Relaxed structures from a DFT study of these cases:
- O in place of one Cu atom in the top plane of the Cu(111) surface
- O in place of one Cu atom 2.1 Å below the Cu(111) surface
- O in place of one Cu atom 4.1 Å below the Cu(111) surface

They can include metastable forms, forms that only their symmetry keeps from distorting, and reference structures, such as a clean host or a free molecule. Many lattices were held, and may come from another functional. Learned potentials proposed many of the starting structures, and made any amorphous part.

A slab (53 Cu and 1 O atoms), relaxed in rev-vdW-DF2 with the first 18 atoms held:
54
Lattice="7.6515 0 0 -3.8258 6.6264 0 0 0 23.9" pbc="T T F"
Cu 0 0 5.5
Cu 2.55 0 5.5
Cu 5.101 0 5.5
Cu -1.275 2.209 5.5
Cu 1.275 2.209 5.5
Cu 3.826 2.209 5.5
Cu -2.55 4.418 5.5
Cu 0 4.418 5.5
Cu 2.55 4.418 5.5
Cu 0 1.472 7.583
Cu 2.551 1.472 7.583
Cu 5.101 1.472 7.583
Cu -1.275 3.681 7.583
Cu 1.275 3.681 7.583
Cu 3.826 3.681 7.583
Cu -2.551 5.89 7.583
Cu 0 5.89 7.583
Cu 2.55 5.89 7.583
Cu 1.268 0.735 9.668
Cu 3.832 0.737 9.669
Cu 6.38 0.739 9.671
Cu -0.002 2.949 9.662
Cu 2.552 2.945 9.666
Cu 5.1 2.948 9.66
Cu -1.276 5.158 9.665
Cu 1.273 5.156 9.668
Cu 3.825 5.155 9.669
Cu 2.552 0.019 11.748
Cu 1.266 2.206 11.74
Cu 3.835 2.211 11.745
Cu -2.551 4.426 11.743
Cu -0.005 4.435 11.739
Cu -1.274 2.218 11.75
Cu 2.547 4.412 11.764
Cu 1.295 6.625 11.766
Cu 3.815 6.613 11.782
Cu -0.023 1.441 13.838
Cu 5.123 1.47 13.835
Cu 2.544 1.55 13.822
Cu -1.27 3.715 13.819
Cu 1.209 3.684 13.798
Cu 3.86 3.685 13.815
Cu -2.515 5.916 13.833
Cu 0.018 5.936 13.817
Cu 2.535 5.821 13.912
Cu 3.77 0.91 15.843
Cu -0.055 2.876 15.844
Cu 1.338 0.845 15.877
Cu 5.157 2.945 15.875
Cu 2.476 3.235 15.885
Cu -1.117 5.195 15.851
Cu 6.321 0.653 15.966
Cu 4.15 5.201 15.997
O 2.265 5.281 16.011

A slab (53 Cu and 1 O atoms), relaxed in rev-vdW-DF2 with the first 18 atoms held:
54
Lattice="7.6515 0 0 -3.8258 6.6264 0 0 0 23.9" pbc="T T F"
Cu 0 0 5.5
Cu 2.55 0 5.5
Cu 5.101 0 5.5
Cu -1.275 2.209 5.5
Cu 1.275 2.209 5.5
Cu 3.826 2.209 5.5
Cu -2.55 4.418 5.5
Cu 0 4.418 5.5
Cu 2.55 4.418 5.5
Cu 0 1.472 7.583
Cu 2.551 1.472 7.583
Cu 5.101 1.472 7.583
Cu -1.275 3.681 7.583
Cu 1.275 3.681 7.583
Cu 3.826 3.681 7.583
Cu -2.551 5.89 7.583
Cu 0 5.89 7.583
Cu 2.55 5.89 7.583
Cu 1.267 0.741 9.678
Cu 3.827 0.735 9.668
Cu 6.376 0.737 9.67
Cu 0 2.944 9.67
Cu 2.549 2.943 9.667
Cu 5.099 2.946 9.659
Cu -1.274 5.152 9.668
Cu 1.271 5.155 9.668
Cu 3.826 5.155 9.667
Cu 3.827 2.204 11.739
Cu -2.548 4.416 11.739
Cu 2.545 0.002 11.751
Cu 1.274 2.222 11.772
Cu 6.373 2.21 11.751
Cu 0.007 4.416 11.76
Cu 2.55 4.416 11.759
Cu 1.277 6.619 11.76
Cu 3.813 6.62 11.771
Cu 0.001 1.472 13.838
Cu 2.549 1.483 13.823
Cu 5.098 1.454 13.829
Cu -1.264 3.688 13.83
Cu 3.859 3.659 13.795
Cu -2.564 5.882 13.823
Cu -0.012 5.893 13.833
Cu 1.267 3.705 13.872
Cu 2.524 5.884 13.872
O 1.995 4.726 15.717
Cu 1.29 0.724 15.888
Cu 3.812 0.751 15.858
Cu 6.387 0.76 15.889
Cu -0.017 2.923 15.89
Cu 2.573 2.884 15.927
Cu 5.129 2.924 15.875
Cu -1.304 5.151 15.858
Cu 3.879 5.158 15.925

A slab (53 Cu and 1 O atoms), relaxed in rev-vdW-DF2 with the first 18 atoms held:
54
Lattice="7.6515 0 0 -3.8258 6.6264 0 0 0 23.9" pbc="T T F"
Cu 0 0 5.5
Cu 2.55 0 5.5
Cu 5.101 0 5.5
Cu -1.275 2.209 5.5
Cu 1.275 2.209 5.5
Cu 3.826 2.209 5.5
Cu -2.55 4.418 5.5
Cu 0 4.418 5.5
Cu 2.55 4.418 5.5
Cu 0 1.472 7.583
Cu 2.551 1.472 7.583
Cu 5.101 1.472 7.583
Cu -1.275 3.681 7.583
Cu 1.275 3.681 7.583
Cu 3.826 3.681 7.583
Cu -2.551 5.89 7.583
Cu 0 5.89 7.583
Cu 2.55 5.89 7.583
Cu 1.269 0.74 9.666
Cu 3.83 0.733 9.663
Cu 6.376 0.736 9.671
Cu 0 2.945 9.671
Cu 2.552 2.949 9.665
Cu 5.103 2.944 9.658
Cu -1.27 5.152 9.663
Cu 1.275 5.153 9.68
Cu 3.824 5.15 9.665
Cu 3.834 2.205 11.732
Cu -2.544 4.411 11.733
Cu -1.27 6.623 11.727
Cu -1.274 2.208 11.756
Cu 1.276 2.222 11.751
Cu -0.002 4.441 11.78
Cu 2.541 4.422 11.767
Cu 1.254 6.617 11.779
Cu 3.816 6.62 11.751
Cu 0.006 1.469 13.821
Cu 2.583 1.509 13.763
Cu 5.123 1.459 13.82
Cu -1.254 3.667 13.82
Cu 1.261 3.702 13.848
Cu 3.841 3.671 13.828
Cu -2.566 5.842 13.764
Cu 2.526 5.892 13.847
O -1.148 6.554 15.02
Cu 6.432 0.726 15.93
Cu 1.186 0.788 15.945
Cu 0.038 2.903 15.931
Cu 5.141 2.922 15.924
Cu 2.576 2.961 15.888
Cu 1.312 5.134 15.892
Cu 3.825 5.125 15.888
Cu 4.046 0.82 15.979
Cu -1.236 4.922 15.977

A slab (53 Cu and 1 O atoms), relaxed in rev-vdW-DF2 with the first 18 atoms held:
54
Lattice="7.6515 0 0 -3.8258 6.6264 0 0 0 23.9" pbc="T T F"
Cu 0 0 5.5
Cu 2.55 0 5.5
Cu 5.101 0 5.5
Cu -1.275 2.209 5.5
Cu 1.275 2.209 5.5
Cu 3.826 2.209 5.5
Cu -2.55 4.418 5.5
Cu 0 4.418 5.5
Cu 2.55 4.418 5.5
Cu 0 1.472 7.583
Cu 2.551 1.472 7.583
Cu 5.101 1.472 7.583
Cu -1.275 3.681 7.583
Cu 1.275 3.681 7.583
Cu 3.826 3.681 7.583
Cu -2.551 5.89 7.583
Cu 0 5.89 7.583
Cu 2.55 5.89 7.583
Cu 1.278 0.737 9.673
Cu 3.826 0.741 9.654
Cu 6.373 0.737 9.673
Cu 2.546 2.945 9.658
Cu 5.106 2.945 9.658
Cu 0 2.952 9.672
Cu -1.273 5.152 9.667
Cu 1.272 5.152 9.667
Cu 3.826 5.153 9.664
Cu 2.523 0.001 11.72
Cu 5.128 0.001 11.72
Cu 3.826 2.251 11.706
Cu -2.545 4.414 11.749
Cu 2.545 4.414 11.749
Cu -1.275 2.221 11.76
Cu 1.274 2.221 11.76
Cu 0 4.414 11.776
Cu 3.826 6.623 11.755
O -0.001 6.561 13.294
Cu 0 1.457 13.849
Cu 2.545 1.452 13.848
Cu 5.106 1.451 13.848
Cu -1.275 3.665 13.838
Cu 1.275 3.666 13.838
Cu 3.826 3.671 13.82
Cu -2.547 5.867 13.832
Cu 2.548 5.867 13.832
Cu 1.286 0.715 15.901
Cu 6.366 0.715 15.901
Cu 2.547 2.935 15.878
Cu 5.104 2.935 15.878
Cu 0 2.952 15.884
Cu -1.255 5.154 15.867
Cu 1.256 5.155 15.867
Cu 3.826 5.152 15.867
Cu 3.826 0.74 15.979

A slab (53 Cu and 1 O atoms), relaxed in rev-vdW-DF2 with the first 18 atoms held:
54
Lattice="7.6515 0 0 -3.8258 6.6264 0 0 0 23.9" pbc="T T F"
Cu 0 0 5.5
Cu 2.55 0 5.5
Cu 5.101 0 5.5
Cu -1.275 2.209 5.5
Cu 1.275 2.209 5.5
Cu 3.826 2.209 5.5
Cu -2.55 4.418 5.5
Cu 0 4.418 5.5
Cu 2.55 4.418 5.5
Cu 0 1.472 7.583
Cu 2.551 1.472 7.583
Cu 5.101 1.472 7.583
Cu -1.275 3.681 7.583
Cu 1.275 3.681 7.583
Cu 3.826 3.681 7.583
Cu -2.551 5.89 7.583
Cu 0 5.89 7.583
Cu 2.55 5.89 7.583
Cu 0.022 2.902 9.626
Cu 5.067 2.925 9.632
Cu -1.301 5.194 9.626
Cu 1.279 0.738 9.668
Cu 3.834 0.738 9.671
Cu 6.365 0.725 9.671
Cu 2.556 2.952 9.671
Cu 1.269 5.15 9.704
Cu 3.81 5.15 9.671
O -0.598 4.073 11.145
Cu 3.841 2.218 11.742
Cu 0.018 0.01 11.757
Cu 2.579 0.013 11.757
Cu 5.121 0.01 11.763
Cu -1.249 2.206 11.763
Cu 1.301 2.226 11.757
Cu -2.54 4.442 11.763
Cu 2.569 4.429 11.763
Cu 0.026 1.491 13.835
Cu 2.573 1.486 13.821
Cu 5.128 1.487 13.821
Cu -1.242 3.7 13.834
Cu 1.292 3.704 13.805
Cu 3.852 3.697 13.822
Cu -2.522 5.904 13.835
Cu 0.028 5.894 13.806
Cu 2.568 5.9 13.83
Cu 1.299 0.75 15.895
Cu 3.851 0.748 15.88
Cu 6.4 0.75 15.886
Cu 0.029 2.961 15.872
Cu 2.573 2.961 15.88
Cu 5.124 2.959 15.878
Cu -1.247 5.171 15.872
Cu 1.296 5.166 15.871
Cu 3.85 5.168 15.886

A slab (53 Cu and 1 O atoms), relaxed in rev-vdW-DF2 with the first 18 atoms held:
54
Lattice="7.6515 0 0 -3.8258 6.6264 0 0 0 23.9" pbc="T T F"
Cu 0 0 5.5
Cu 2.55 0 5.5
Cu 5.101 0 5.5
Cu -1.275 2.209 5.5
Cu 1.275 2.209 5.5
Cu 3.826 2.209 5.5
Cu -2.55 4.418 5.5
Cu 0 4.418 5.5
Cu 2.55 4.418 5.5
Cu 0 1.472 7.583
Cu 2.551 1.472 7.583
Cu 5.101 1.472 7.583
Cu -1.275 3.681 7.583
Cu 1.275 3.681 7.583
Cu 3.826 3.681 7.583
Cu -2.551 5.89 7.583
Cu 0 5.89 7.583
Cu 2.55 5.89 7.583
Cu 1.276 0.735 9.667
Cu 3.827 0.729 9.654
Cu 6.374 0.741 9.673
Cu 2.545 2.949 9.652
Cu 5.108 2.949 9.659
Cu 0.001 2.954 9.667
Cu -1.267 5.15 9.665
Cu 1.269 5.15 9.672
Cu 3.83 5.15 9.673
Cu 5.099 0.001 11.724
Cu -1.27 2.218 11.738
Cu 1.271 2.205 11.714
Cu 3.821 2.209 11.729
Cu -2.535 4.419 11.738
Cu 2.551 4.418 11.718
Cu -1.278 6.623 11.72
Cu 3.82 6.625 11.754
O -0.2 4.38 12.469
Cu -0.041 1.448 13.834
Cu 5.056 1.447 13.81
Cu 2.495 1.463 13.8
Cu 1.227 3.666 13.77
Cu 3.762 3.679 13.807
Cu -2.609 5.89 13.842
Cu -0.052 5.903 13.805
Cu 2.515 5.883 13.82
Cu -1.383 3.635 13.885
Cu 2.484 2.936 15.845
Cu 1.225 0.726 15.89
Cu 3.767 0.721 15.856
Cu 6.324 0.723 15.881
Cu -0.05 2.933 15.892
Cu 5.029 2.924 15.885
Cu -1.328 5.144 15.902
Cu 1.221 5.14 15.865
Cu 3.772 5.141 15.884
